Relaxed structures from a DFT study of the C vacancy at the Si core of the basal 90° Shockley partial in SiC (P63mc)

They can include metastable forms and reference structures, such as a clean host or a free molecule. Learned potentials proposed many of the starting structures, and made any amorphous part.

The defect in the dipole's cell (C447Si448, charge +2), relaxed in r2SCAN:
895
Lattice="19.5527 -20.1928 -1.5565 17.7566 20.1928 1.5522 0 0 12.3107" pbc="T T T"
Si 8.976 -2.385 -0.186
C 8.892 -5.502 -0.063
C 17.571 -17.966 -0.007
Si 19.367 -17.341 -0.005
C 19.45 -15.449 -0.008
Si 15.939 -14.793 -0.005
Si 21.241 -14.824 -0.01
C 15.968 -12.906 -0.008
C 21.281 -12.92 -0.013
Si 14.206 -12.273 -0.008
Si 19.511 -12.287 -0.011
Si 24.852 -12.313 -0.021
C 14.205 -10.402 -0.011
C 19.522 -10.394 -0.012
C 24.867 -10.397 -0.017
Si 12.43 -9.787 -0.012
Si 17.743 -9.765 -0.011
Si 23.086 -9.756 -0.015
Si 28.435 -9.772 -0.018
C 12.414 -7.915 -0.019
C 17.724 -7.872 -0.012
C 23.083 -7.838 -0.014
C 28.447 -7.835 -0.012
Si 8.885 -7.349 -0.035
Si 14.173 -7.281 -0.013
Si 19.493 -7.24 -0.013
Si 24.865 -7.202 -0.014
Si 30.245 -7.228 -0.014
C 14.134 -5.405 -0.011
C 19.443 -5.349 -0.013
C 24.846 -5.269 -0.015
C 30.276 -5.306 -0.012
Si 10.647 -4.885 -0.02
Si 5.41 -4.809 -0.021
Si 15.877 -4.748 -0.01
Si 21.205 -4.705 -0.017
Si 32.1 -4.704 -0.007
Si 26.634 -4.639 0.017
C 10.655 -3.055 -0.011
C 5.491 -2.924 -0.019
C 15.778 -2.857 -0.004
C 21.096 -2.807 -0.023
C 32.178 -2.796 -0.007
C 26.623 -2.593 0.042
Si 13.99 -2.254 0
Si 3.791 -2.236 0.012
Si 19.268 -2.197 -0.014
Si 24.665 -2.094 -0.027
Si 30.412 -2.132 0.003
C 13.787 -0.366 0.024
C 19.065 -0.311 -0.012
C 36.003 -0.305 0.001
C 4.052 -0.344 0.073
Si 5.931 0.244 0.124
Si 11.992 0.228 0.069
Si 27.167 0.646 0.612
Si 9.406 0.204 1.201
C 8.073 -3.026 1.362
Si 25.032 0.543 1.419
C 8.967 2.095 1.412
C 20.225 -17.98 1.538
Si 22.037 -17.362 1.539
C 22.115 -15.465 1.53
C 16.802 -15.433 1.533
Si 23.917 -14.852 1.522
Si 18.583 -14.807 1.531
C 13.324 -12.882 1.532
C 18.621 -12.912 1.528
C 23.952 -12.938 1.52
Si 16.856 -12.28 1.529
Si 22.177 -12.296 1.524
C 11.549 -10.409 1.528
C 16.86 -10.398 1.527
C 22.192 -10.392 1.524
C 27.54 -10.41 1.52
Si 9.773 -9.802 1.526
Si 15.085 -9.775 1.528
Si 20.41 -9.761 1.526
Si 25.761 -9.759 1.522
C 9.767 -7.94 1.512
C 15.066 -7.893 1.525
C 20.397 -7.858 1.526
C 25.766 -7.828 1.524
Si 11.532 -7.322 1.526
Si 16.827 -7.256 1.527
Si 22.172 -7.223 1.525
Si 27.551 -7.196 1.528
C 6.258 -5.453 1.516
C 11.512 -5.463 1.528
C 16.778 -5.37 1.528
C 22.131 -5.322 1.522
C 27.562 -5.255 1.536
Si 8.031 -4.874 1.457
Si 13.245 -4.786 1.528
Si 18.53 -4.725 1.526
Si 23.901 -4.668 1.523
Si 29.396 -4.665 1.536
C 2.888 -2.869 1.543
C 13.171 -2.896 1.539
C 18.419 -2.832 1.526
C 23.808 -2.763 1.505
C 29.465 -2.761 1.54
Si 6.374 -2.356 1.526
Si 11.398 -2.31 1.524
Si 16.612 -2.216 1.536
Si 21.952 -2.171 1.514
Si 33.13 -2.18 1.539
C 21.73 -0.286 1.501
C 33.357 -0.285 1.517
Si 19.904 0.334 1.523
Si 35.163 0.336 1.534
C 14.383 2.177 1.546
C 19.728 2.223 1.534
C 24.903 2.393 1.545
Si 5.179 2.796 1.545
Si 10.752 2.755 1.513
Si 16.152 2.822 1.541
Si 21.463 2.873 1.534
C 5.246 4.698 1.535
C 10.687 4.659 1.529
C 16.068 4.712 1.539
C 21.395 4.754 1.541
Si 7.055 5.305 1.507
Si 12.468 5.313 1.537
Si 17.835 5.358 1.539
C 7.076 7.229 1.525
C 12.444 7.224 1.538
C 17.798 7.252 1.541
C 23.117 7.291 1.548
C 28.425 7.325 1.546
Si 10.655 7.847 1.536
Si 16.012 7.869 1.541
Si 21.338 7.895 1.543
C 10.659 9.769 1.54
C 16.008 9.764 1.542
C 21.329 9.77 1.542
C 26.644 9.781 1.54
Si 14.232 10.397 1.542
Si 19.557 10.4 1.543
Si 24.867 10.39 1.541
C 14.254 12.306 1.546
C 19.573 12.289 1.544
C 24.867 12.255 1.535
Si 16.044 12.927 1.546
Si 21.349 12.903 1.542
C 21.39 14.783 1.544
Si 27.687 -2.089 1.613
C 11.157 -0.421 1.59
C 1.339 -0.316 1.556
C 16.397 -0.331 1.552
Si 3.15 0.303 1.57
Si 14.571 0.285 1.579
Si 29.963 0.401 1.561
C 3.348 2.195 1.553
C 30.083 2.288 1.573
Si 31.863 2.898 1.557
Si 26.641 3.023 1.632
C 31.918 4.778 1.551
C 26.663 4.857 1.573
Si 23.139 5.419 1.552
Si 28.429 5.468 1.556
Si 26.651 7.926 1.551
C 16.098 14.823 1.55
Si 17.896 15.45 1.551
C 18.005 17.346 1.558
Si 16.26 17.993 1.557
C 6.744 -0.521 1.759
C 28.199 -0.237 1.775
C 8.277 -0.525 2.471
Si 8.81 -2.356 2.905
Si 8.884 -7.336 3.046
C 8.881 -5.477 3.02
Si 10.62 -4.829 3.049
Si 24.688 -2.119 3.033
C 24.407 -0.235 2.996
Si 22.543 0.368 3.043
Si 7.94 2.717 2.971
C 7.952 4.641 3.025
C 17.567 -17.965 3.075
Si 19.363 -17.34 3.075
C 19.447 -15.448 3.071
Si 15.948 -14.781 3.072
Si 21.239 -14.822 3.068
C 15.974 -12.898 3.07
C 21.28 -12.919 3.064
Si 14.208 -12.274 3.072
Si 19.51 -12.287 3.067
Si 24.854 -12.314 3.056
C 14.207 -10.404 3.068
C 19.521 -10.395 3.066
C 24.868 -10.398 3.06
Si 12.433 -9.792 3.067
Si 17.742 -9.766 3.067
Si 23.085 -9.757 3.063
Si 28.434 -9.766 3.061
C 12.42 -7.926 3.06
C 17.724 -7.873 3.066
C 23.08 -7.842 3.063
C 28.444 -7.828 3.068
Si 14.176 -7.283 3.063
Si 19.492 -7.241 3.065
Si 24.86 -7.201 3.063
Si 30.24 -7.215 3.074
C 14.137 -5.406 3.062
C 19.443 -5.349 3.064
C 24.838 -5.283 3.059
C 30.267 -5.292 3.083
Si 5.411 -4.815 3.065
Si 15.877 -4.746 3.067
Si 21.205 -4.706 3.061
Si 32.096 -4.704 3.077
Si 26.624 -4.622 3.07
C 5.496 -2.938 3.073
C 10.577 -2.936 3.054
C 15.776 -2.853 3.073
C 21.096 -2.81 3.054
C 32.187 -2.807 3.085
C 26.581 -2.681 3.061
Si 3.786 -2.246 3.082
Si 13.982 -2.248 3.082
Si 19.269 -2.197 3.063
Si 30.427 -2.118 3.087
C 13.703 -0.366 3.136
C 3.969 -0.348 3.113
C 19.06 -0.313 3.057
C 30.825 -0.251 3.05
C 35.994 -0.302 3.086
Si 5.765 0.241 3.147
Si 0.502 0.322 3.1
Si 17.251 0.313 3.076
Si 32.573 0.361 3.073
C 6.065 2.132 3.068
C 11.663 2.119 3.084
C 17.072 2.205 3.076
C 22.351 2.251 3.075
C 32.706 2.253 3.089
Si 13.452 2.781 3.086
Si 18.822 2.847 3.072
Si 24.058 2.941 3.106
Si 34.485 2.872 3.085
Si 29.279 3.009 3.106
C 13.377 4.68 3.078
C 18.74 4.732 3.076
C 24.028 4.806 3.098
C 29.297 4.853 3.09
Si 9.757 5.275 3.063
Si 15.156 5.334 3.079
Si 20.495 5.38 3.079
Si 31.071 5.441 3.089
Si 25.776 5.457 3.115
C 9.757 7.206 3.073
C 15.122 7.238 3.08
C 20.463 7.266 3.081
C 25.769 7.315 3.093
Si 7.977 7.858 3.067
Si 13.333 7.856 3.08
Si 18.681 7.881 3.08
Si 23.991 7.913 3.086
Si 29.311 7.925 3.087
C 13.334 9.764 3.082
C 18.673 9.767 3.081
C 23.984 9.775 3.08
Si 11.557 10.409 3.081
Si 16.899 10.399 3.082
Si 22.211 10.396 3.081
C 11.574 12.335 3.086
C 16.92 12.297 3.084
C 22.218 12.274 3.08
Si 13.374 12.942 3.085
Si 18.702 12.919 3.084
Si 23.992 12.873 3.074
C 13.418 14.845 3.089
C 18.755 14.809 3.088
Si 20.541 15.43 3.085
Si 15.231 15.463 3.09
C 15.333 17.362 3.094
Si 18.913 17.98 3.098
Si 11.822 0.219 3.185
C 27.523 2.385 3.157
Si 27.877 0.583 3.486
Si 8.34 0.213 4.293
C 8.059 -3.005 4.495
Si 29.984 0.541 4.503
C 8.795 2.081 4.502
C 20.222 -17.978 4.613
Si 22.033 -17.359 4.614
C 22.114 -15.464 4.605
C 16.797 -15.436 4.612
Si 23.916 -14.851 4.597
Si 18.58 -14.809 4.611
C 13.32 -12.891 4.611
C 18.62 -12.913 4.607
C 23.951 -12.938 4.595
Si 16.855 -12.281 4.609
Si 22.177 -12.296 4.602
C 11.55 -10.411 4.606
C 16.86 -10.398 4.607
C 22.192 -10.393 4.602
C 27.539 -10.41 4.596
Si 9.774 -9.804 4.6
Si 15.085 -9.774 4.607
Si 20.409 -9.761 4.604
Si 25.761 -9.758 4.599
C 9.768 -7.943 4.584
C 15.065 -7.891 4.604
C 20.396 -7.859 4.604
C 25.763 -7.829 4.602
Si 11.53 -7.32 4.59
Si 16.826 -7.256 4.605
Si 22.171 -7.224 4.602
Si 27.545 -7.185 4.607
C 6.259 -5.459 4.597
C 11.51 -5.457 4.581
C 16.777 -5.37 4.605
C 22.131 -5.322 4.601
C 27.538 -5.244 4.617
Si 8.023 -4.865 4.556
Si 13.251 -4.797 4.601
Si 18.53 -4.725 4.604
Si 23.905 -4.67 4.598
Si 29.343 -4.614 4.608
C 2.891 -2.863 4.623
C 13.185 -2.917 4.61
C 18.421 -2.831 4.604
C 23.817 -2.764 4.585
C 29.339 -2.634 4.608
Si 11.417 -2.364 4.624
Si 6.378 -2.297 4.609
Si 16.615 -2.216 4.611
Si 21.952 -2.171 4.591
Si 33.133 -2.178 4.618
C 1.353 -0.316 4.648
C 16.413 -0.331 4.616
C 21.693 -0.291 4.567
C 33.351 -0.284 4.63
Si 14.598 0.287 4.635
Si 19.888 0.332 4.592
Si 35.157 0.338 4.631
Si 25.109 0.396 4.595
C 3.362 2.189 4.637
C 14.399 2.18 4.619
C 19.718 2.222 4.61
C 24.954 2.29 4.629
C 30.132 2.388 4.635
Si 10.682 2.682 4.597
Si 5.199 2.782 4.629
Si 16.16 2.825 4.616
Si 21.453 2.873 4.612
Si 31.89 2.939 4.629
C 10.654 4.618 4.608
C 5.253 4.688 4.615
C 16.072 4.714 4.616
C 21.391 4.755 4.617
C 31.935 4.806 4.626
Si 7.062 5.292 4.587
Si 12.451 5.293 4.614
Si 17.837 5.359 4.616
Si 23.134 5.426 4.626
Si 28.424 5.454 4.64
C 7.079 7.221 4.602
C 12.435 7.214 4.616
C 17.799 7.252 4.618
C 23.114 7.296 4.623
C 28.425 7.317 4.628
Si 10.652 7.849 4.613
Si 16.013 7.869 4.618
Si 21.337 7.897 4.62
Si 26.651 7.921 4.63
C 10.658 9.77 4.617
C 16.008 9.765 4.62
C 21.328 9.771 4.619
C 26.644 9.777 4.618
Si 14.232 10.4 4.62
Si 19.557 10.399 4.62
Si 24.869 10.391 4.618
C 14.254 12.308 4.623
C 19.572 12.288 4.622
C 24.869 12.259 4.612
Si 16.045 12.928 4.624
Si 21.348 12.901 4.62
C 16.098 14.823 4.628
C 21.39 14.781 4.622
Si 17.896 15.451 4.628
C 18.004 17.35 4.636
Si 16.257 17.993 4.636
Si 27.389 -2.07 4.666
C 6.593 -0.402 4.689
Si 3.177 0.299 4.671
Si 26.659 2.986 4.687
C 26.659 4.838 4.654
C 11.027 -0.534 4.834
C 26.887 -0.235 4.799
C 9.485 -0.554 5.511
Si 8.976 -2.385 5.969
C 19.447 -15.45 6.149
Si 15.934 -14.796 6.15
Si 21.24 -14.824 6.146
C 15.966 -12.908 6.147
C 21.281 -12.921 6.142
Si 14.204 -12.276 6.148
Si 19.51 -12.288 6.145
Si 24.852 -12.313 6.134
C 14.204 -10.404 6.145
C 19.521 -10.396 6.144
C 24.866 -10.398 6.138
Si 12.43 -9.788 6.143
Si 17.743 -9.766 6.145
Si 23.084 -9.758 6.141
Si 28.435 -9.769 6.135
C 12.414 -7.916 6.137
C 17.724 -7.873 6.144
C 23.079 -7.844 6.141
C 28.444 -7.833 6.141
Si 8.885 -7.349 6.12
Si 14.173 -7.281 6.143
Si 19.492 -7.241 6.143
Si 24.858 -7.203 6.14
Si 30.239 -7.216 6.135
C 8.892 -5.502 6.092
C 14.134 -5.405 6.145
C 19.442 -5.349 6.143
C 24.833 -5.285 6.144
C 30.263 -5.293 6.132
Si 10.647 -4.885 6.135
Si 5.411 -4.809 6.135
Si 15.878 -4.748 6.145
Si 21.204 -4.706 6.139
Si 32.087 -4.696 6.143
C 10.656 -3.055 6.145
C 5.491 -2.924 6.137
C 21.096 -2.808 6.135
C 32.16 -2.786 6.143
Si 19.268 -2.196 6.142
Si 30.378 -2.115 6.131
C 19.06 -0.311 6.144
C 24.224 -0.262 6.086
C 30.608 -0.22 6.117
Si 22.479 0.357 6.117
Si 32.484 0.373 6.147
C 11.69 2.12 6.139
C 22.34 2.25 6.144
Si 7.952 2.721 6.09
Si 13.465 2.793 6.15
Si 24.052 2.946 6.148
C 7.956 4.644 6.124
Si 9.758 5.279 6.143
C 9.758 7.208 6.15
Si 7.977 7.858 6.144
C 17.564 -17.967 6.152
Si 19.363 -17.343 6.153
Si 26.618 -4.626 6.173
C 15.78 -2.856 6.15
C 26.566 -2.689 6.237
Si 13.992 -2.254 6.155
Si 3.791 -2.236 6.168
Si 24.642 -2.115 6.154
C 13.789 -0.366 6.178
C 4.052 -0.344 6.229
C 35.997 -0.304 6.165
Si 11.992 0.228 6.224
Si 0.494 0.323 6.176
Si 17.241 0.312 6.16
C 6.096 2.141 6.184
C 17.068 2.204 6.158
C 32.685 2.254 6.168
C 27.507 2.355 6.236
Si 18.819 2.845 6.153
Si 34.475 2.868 6.167
Si 29.261 2.952 6.188
C 13.382 4.687 6.153
C 18.739 4.731 6.155
C 24.024 4.809 6.157
C 29.288 4.818 6.177
Si 15.159 5.337 6.153
Si 20.495 5.379 6.157
Si 25.777 5.448 6.187
Si 31.06 5.427 6.167
C 15.124 7.239 6.156
C 20.462 7.266 6.159
C 25.769 7.311 6.172
Si 13.334 7.855 6.154
Si 18.681 7.881 6.158
Si 23.992 7.912 6.163
Si 29.31 7.923 6.165
C 13.335 9.763 6.156
C 18.673 9.767 6.159
C 23.985 9.774 6.157
Si 11.558 10.407 6.156
Si 16.899 10.399 6.159
Si 22.211 10.395 6.158
C 11.577 12.329 6.16
C 16.92 12.297 6.162
C 22.218 12.273 6.158
Si 13.374 12.942 6.163
Si 18.702 12.92 6.162
Si 23.993 12.87 6.153
C 13.42 14.844 6.169
C 18.755 14.81 6.165
Si 20.542 15.432 6.164
Si 15.23 15.463 6.168
C 15.335 17.363 6.174
Si 18.914 17.981 6.178
Si 5.932 0.244 6.279
Si 27.148 0.545 6.525
Si 9.407 0.204 7.356
C 8.073 -3.026 7.517
Si 25.054 0.547 7.531
Si 8.032 -4.874 7.612
C 8.967 2.095 7.567
C 20.224 -17.981 7.693
Si 22.036 -17.362 7.694
C 22.115 -15.466 7.686
C 16.795 -15.438 7.688
Si 23.917 -14.853 7.677
Si 18.579 -14.81 7.686
C 13.32 -12.891 7.688
C 18.619 -12.914 7.684
C 23.952 -12.939 7.675
Si 16.853 -12.284 7.685
Si 22.177 -12.297 7.68
C 11.549 -10.41 7.683
C 16.859 -10.4 7.683
C 22.192 -10.393 7.68
C 27.54 -10.411 7.674
Si 9.774 -9.802 7.68
Si 15.085 -9.776 7.683
Si 20.409 -9.762 7.682
Si 25.761 -9.761 7.676
C 9.767 -7.941 7.667
C 15.066 -7.894 7.681
C 20.395 -7.86 7.682
C 25.765 -7.833 7.679
Si 11.532 -7.322 7.681
Si 16.826 -7.256 7.683
Si 22.169 -7.227 7.679
Si 27.551 -7.203 7.682
C 6.258 -5.453 7.671
C 11.512 -5.463 7.683
C 16.777 -5.371 7.684
C 22.126 -5.327 7.68
C 27.561 -5.27 7.692
Si 13.245 -4.786 7.683
Si 18.53 -4.725 7.682
Si 23.895 -4.676 7.678
Si 29.391 -4.669 7.682
C 2.888 -2.869 7.698
C 13.172 -2.896 7.693
C 18.419 -2.831 7.682
C 23.791 -2.775 7.686
C 29.454 -2.766 7.69
Si 6.374 -2.356 7.681
Si 11.398 -2.31 7.679
Si 16.612 -2.216 7.691
Si 21.94 -2.171 7.68
Si 33.119 -2.179 7.686
Si 27.669 -2.101 7.734
C 11.158 -0.421 7.745
C 1.34 -0.316 7.712
C 16.397 -0.33 7.708
C 21.695 -0.289 7.675
C 33.323 -0.284 7.685
Si 3.151 0.303 7.726
Si 14.571 0.285 7.734
Si 19.889 0.333 7.687
Si 35.146 0.336 7.696
Si 29.874 0.401 7.716
C 3.348 2.195 7.709
C 14.383 2.177 7.702
C 19.722 2.223 7.691
C 30.064 2.282 7.728
C 24.897 2.393 7.701
Si 5.18 2.796 7.7
Si 10.752 2.755 7.668
Si 16.152 2.822 7.697
Si 21.458 2.874 7.686
Si 31.845 2.893 7.71
C 5.246 4.697 7.691
C 10.687 4.659 7.684
C 16.067 4.712 7.694
C 21.393 4.755 7.696
C 26.662 4.84 7.74
C 31.911 4.774 7.706
Si 7.055 5.305 7.662
Si 12.468 5.313 7.692
Si 17.835 5.358 7.694
Si 23.137 5.421 7.7
Si 28.423 5.456 7.713
C 7.076 7.229 7.68
C 12.444 7.224 7.694
C 17.798 7.252 7.696
C 23.116 7.292 7.7
C 28.424 7.318 7.704
Si 10.654 7.848 7.69
Si 16.012 7.869 7.696
Si 21.338 7.896 7.698
Si 26.651 7.922 7.706
C 10.658 9.769 7.694
C 16.008 9.764 7.698
C 21.329 9.77 7.697
C 26.645 9.779 7.695
Si 14.231 10.398 7.697
Si 19.558 10.4 7.698
Si 24.868 10.389 7.695
C 14.254 12.306 7.7
C 19.573 12.289 7.7
C 24.868 12.254 7.69
Si 16.044 12.927 7.701
Si 21.349 12.902 7.697
C 16.098 14.823 7.705
C 21.391 14.783 7.699
Si 17.896 15.45 7.706
C 18.003 17.347 7.714
Si 16.258 17.993 7.713
Si 26.646 2.988 7.763
C 6.745 -0.521 7.914
C 28.092 -0.247 7.92
C 8.278 -0.525 8.627
Si 8.81 -2.356 9.06
C 24.417 -0.228 9.134
Si 7.941 2.717 9.126
C 17.563 -17.967 9.228
Si 19.361 -17.342 9.229
C 19.446 -15.449 9.225
Si 15.94 -14.79 9.228
Si 21.238 -14.823 9.223
C 15.969 -12.905 9.225
C 21.28 -12.92 9.22
Si 14.206 -12.278 9.226
Si 19.509 -12.288 9.222
Si 24.854 -12.316 9.212
C 14.206 -10.407 9.223
C 19.521 -10.395 9.222
C 24.868 -10.399 9.216
Si 12.433 -9.792 9.221
Si 17.742 -9.767 9.222
Si 23.085 -9.759 9.218
Si 28.435 -9.772 9.215
C 12.42 -7.926 9.215
C 17.723 -7.874 9.222
C 23.081 -7.842 9.219
C 28.446 -7.836 9.223
Si 8.884 -7.336 9.201
Si 14.175 -7.283 9.218
Si 19.491 -7.242 9.221
Si 24.861 -7.208 9.216
Si 30.244 -7.229 9.223
C 8.881 -5.477 9.175
C 14.137 -5.406 9.218
C 19.441 -5.351 9.221
C 24.84 -5.284 9.217
C 30.276 -5.308 9.228
Si 5.411 -4.815 9.22
Si 10.62 -4.829 9.204
Si 15.877 -4.746 9.223
Si 21.202 -4.708 9.218
Si 26.628 -4.658 9.215
Si 32.102 -4.708 9.227
C 5.497 -2.938 9.228
C 10.578 -2.936 9.21
C 15.775 -2.853 9.228
C 21.088 -2.813 9.217
C 32.185 -2.806 9.235
C 26.604 -2.669 9.231
Si 3.786 -2.246 9.237
Si 13.982 -2.247 9.237
Si 19.264 -2.198 9.222
Si 24.679 -2.108 9.196
Si 30.429 -2.133 9.214
C 19.053 -0.313 9.222
C 30.729 -0.252 9.226
C 35.991 -0.303 9.238
Si 17.247 0.313 9.236
Si 22.544 0.372 9.19
Si 32.521 0.361 9.236
C 6.066 2.131 9.223
C 11.662 2.119 9.239
C 17.071 2.205 9.233
C 32.686 2.247 9.245
C 22.349 2.254 9.228
Si 13.452 2.781 9.242
Si 18.821 2.848 9.228
Si 34.473 2.867 9.241
Si 24.048 2.965 9.235
C 7.952 4.641 9.18
C 13.377 4.68 9.233
C 18.74 4.733 9.232
C 24.023 4.822 9.25
Si 9.758 5.275 9.218
Si 15.156 5.334 9.234
Si 20.495 5.381 9.234
Si 31.061 5.428 9.244
C 9.757 7.206 9.228
C 15.122 7.238 9.235
C 20.463 7.267 9.236
C 25.769 7.317 9.249
Si 7.978 7.857 9.222
Si 13.333 7.856 9.235
Si 18.681 7.882 9.235
Si 23.991 7.914 9.241
Si 29.31 7.922 9.241
C 13.334 9.764 9.236
C 18.672 9.767 9.236
C 23.984 9.775 9.235
Si 11.557 10.409 9.232
Si 16.899 10.399 9.237
Si 22.211 10.397 9.236
C 11.573 12.335 9.234
C 16.92 12.297 9.239
C 22.218 12.274 9.236
Si 13.372 12.944 9.237
Si 18.702 12.92 9.239
Si 23.992 12.873 9.229
C 13.416 14.848 9.239
C 18.755 14.809 9.243
Si 20.541 15.43 9.241
Si 15.228 15.464 9.243
C 15.325 17.366 9.247
C 13.703 -0.366 9.292
C 3.97 -0.349 9.268
Si 5.766 0.241 9.302
Si 11.821 0.219 9.34
Si 0.501 0.321 9.254
C 27.507 2.344 9.335
Si 29.259 2.975 9.262
C 29.287 4.829 9.25
Si 25.776 5.458 9.264
Si 18.912 17.98 9.253
Si 27.63 0.48 9.668
Si 8.34 0.213 10.448
C 9.768 -7.942 10.74
Si 11.53 -7.32 10.745
C 11.51 -5.457 10.736
Si 8.023 -4.865 10.711
C 8.059 -3.005 10.651
C 23.823 -2.759 10.741
Si 21.95 -2.171 10.746
C 21.709 -0.289 10.723
Si 19.893 0.333 10.75
Si 25.164 0.507 10.666
Si 29.893 0.491 10.715
C 8.795 2.081 10.657
Si 7.062 5.291 10.742
C 20.223 -17.978 10.766
Si 22.034 -17.359 10.768
C 22.115 -15.464 10.76
C 16.796 -15.438 10.766
Si 23.917 -14.851 10.752
Si 18.58 -14.81 10.765
C 13.32 -12.892 10.767
C 18.619 -12.914 10.762
C 23.952 -12.938 10.751
Si 16.854 -12.283 10.763
Si 22.177 -12.296 10.757
C 11.55 -10.409 10.761
C 16.859 -10.399 10.762
C 22.192 -10.392 10.758
C 27.54 -10.412 10.752
Si 9.774 -9.803 10.755
Si 15.085 -9.774 10.761
Si 20.41 -9.761 10.759
Si 25.761 -9.762 10.755
C 15.065 -7.891 10.759
C 20.398 -7.858 10.759
C 25.765 -7.83 10.758
Si 16.826 -7.256 10.76
Si 22.173 -7.223 10.757
Si 27.55 -7.205 10.763
C 6.259 -5.459 10.753
C 16.776 -5.371 10.761
C 22.135 -5.32 10.756
C 27.553 -5.247 10.77
Si 13.251 -4.797 10.757
Si 18.529 -4.726 10.76
Si 23.907 -4.666 10.752
Si 29.385 -4.68 10.763
C 2.891 -2.864 10.778
C 13.185 -2.917 10.765
C 18.417 -2.833 10.761
C 29.409 -2.7 10.765
Si 11.417 -2.364 10.779
Si 27.563 -2.351 10.78
Si 6.378 -2.297 10.764
Si 16.613 -2.217 10.767
Si 33.134 -2.181 10.77
C 6.593 -0.402 10.844
C 1.355 -0.317 10.8
C 16.41 -0.331 10.774
C 33.344 -0.288 10.772
Si 3.178 0.298 10.825
Si 14.596 0.287 10.792
Si 35.154 0.336 10.779
C 3.363 2.189 10.792
C 14.399 2.18 10.775
C 19.721 2.223 10.766
C 30.095 2.34 10.794
C 24.937 2.351 10.773
Si 10.682 2.682 10.752
Si 5.2 2.781 10.784
Si 16.16 2.825 10.772
Si 21.455 2.877 10.764
Si 31.869 2.915 10.784
Si 26.653 3.008 10.835
C 10.654 4.618 10.763
C 5.253 4.687 10.77
C 16.072 4.714 10.772
C 21.391 4.757 10.773
C 26.662 4.848 10.812
C 31.921 4.788 10.783
Si 12.451 5.292 10.769
Si 17.837 5.359 10.772
Si 23.132 5.433 10.78
Si 28.426 5.455 10.793
C 7.079 7.221 10.757
C 12.436 7.213 10.771
C 17.8 7.253 10.774
C 23.113 7.3 10.78
C 28.426 7.317 10.783
Si 10.653 7.848 10.767
Si 16.013 7.869 10.773
Si 21.336 7.899 10.776
Si 26.651 7.924 10.784
C 10.659 9.769 10.771
C 16.008 9.765 10.775
C 21.327 9.772 10.775
C 26.644 9.779 10.772
Si 14.232 10.4 10.774
Si 19.556 10.4 10.775
Si 24.869 10.392 10.773
C 14.253 12.309 10.776
C 19.572 12.289 10.777
C 24.869 12.259 10.767
Si 16.044 12.928 10.778
Si 21.348 12.902 10.775
C 16.097 14.824 10.781
C 21.39 14.781 10.777
Si 17.896 15.451 10.782
C 18.002 17.35 10.79
Si 16.255 17.993 10.789
C 11.027 -0.534 10.989
C 9.485 -0.554 11.667
C 24.327 -0.232 12.197
Si 22.519 0.367 12.248
Si 7.952 2.721 12.245
C 30.641 -0.241 12.273
Si 0.497 0.323 12.327
Si 17.243 0.313 12.315
Si 32.504 0.365 12.296
C 6.096 2.141 12.339
C 11.689 2.121 12.295
C 17.07 2.204 12.313
C 32.685 2.248 12.321
C 22.349 2.254 12.297
Si 13.464 2.793 12.305
Si 18.822 2.845 12.308
Si 34.476 2.867 12.32
Si 24.048 2.964 12.306
Si 29.276 2.954 12.348
C 7.956 4.644 12.28
C 13.382 4.687 12.308
C 18.74 4.731 12.311
C 24.024 4.82 12.316
C 29.289 4.817 12.333
Si 9.758 5.279 12.298
Si 15.159 5.337 12.309
Si 20.495 5.38 12.313
Si 31.063 5.426 12.324
Si 25.774 5.463 12.338
C 9.758 7.208 12.305
C 15.124 7.239 12.311
C 20.463 7.266 12.315
C 25.768 7.319 12.325
Si 7.978 7.856 12.3
Si 13.335 7.855 12.309
Si 18.681 7.881 12.314
Si 23.99 7.915 12.319
Si 29.311 7.926 12.319
C 13.336 9.762 12.312
C 18.672 9.767 12.314
C 23.984 9.776 12.313
Si 11.559 10.404 12.312
Si 16.899 10.399 12.314
Si 22.21 10.397 12.313
C 11.578 12.325 12.316
C 16.92 12.298 12.317
C 22.218 12.274 12.313
Si 13.376 12.939 12.318
Si 18.702 12.92 12.317
Si 23.992 12.87 12.308
C 13.423 14.843 12.322
C 18.755 14.81 12.32
Si 20.542 15.432 12.319
Si 15.233 15.462 12.322
C 15.335 17.362 12.328
Si 18.914 17.981 12.332
C 27.513 2.357 12.386
